Relaxed crystal structures

Ho6Cu16Al7 (Fm-3m), relaxed in r2SCAN:
{"group": "Fm-3m", "cell": {"a": 12.202}, "sites": [["Ho", "24e", 0.2866, 0, 0], ["Cu", "32f", 0.1222, 0.1222, 0.1222], ["Cu", "32f", 0.3264, 0.3264, 0.3264], ["Al", "4a", 0, 0, 0], ["Al", "24d", 0, 0.25, 0.25]]}

TbCuAl (P-62m), relaxed in r2SCAN:
{"group": "P-62m", "cell": {"a": 7.038, "c": 3.988}, "sites": [["Tb", "3f", 0.416, 0, 0], ["Cu", "1a", 0, 0, 0], ["Cu", "2d", "1/3", "2/3", 0.5], ["Al", "3g", 0.7673, 0, 0.5]]}

Cu2TiAl (Fm-3m), relaxed in revTPSS:
{"group": "Fm-3m", "cell": {"a": 5.961}, "sites": [["Cu", "8c", 0.25, 0.25, 0.25], ["Ti", "4a", 0, 0, 0], ["Al", "4b", 0.5, 0.5, 0.5]]}
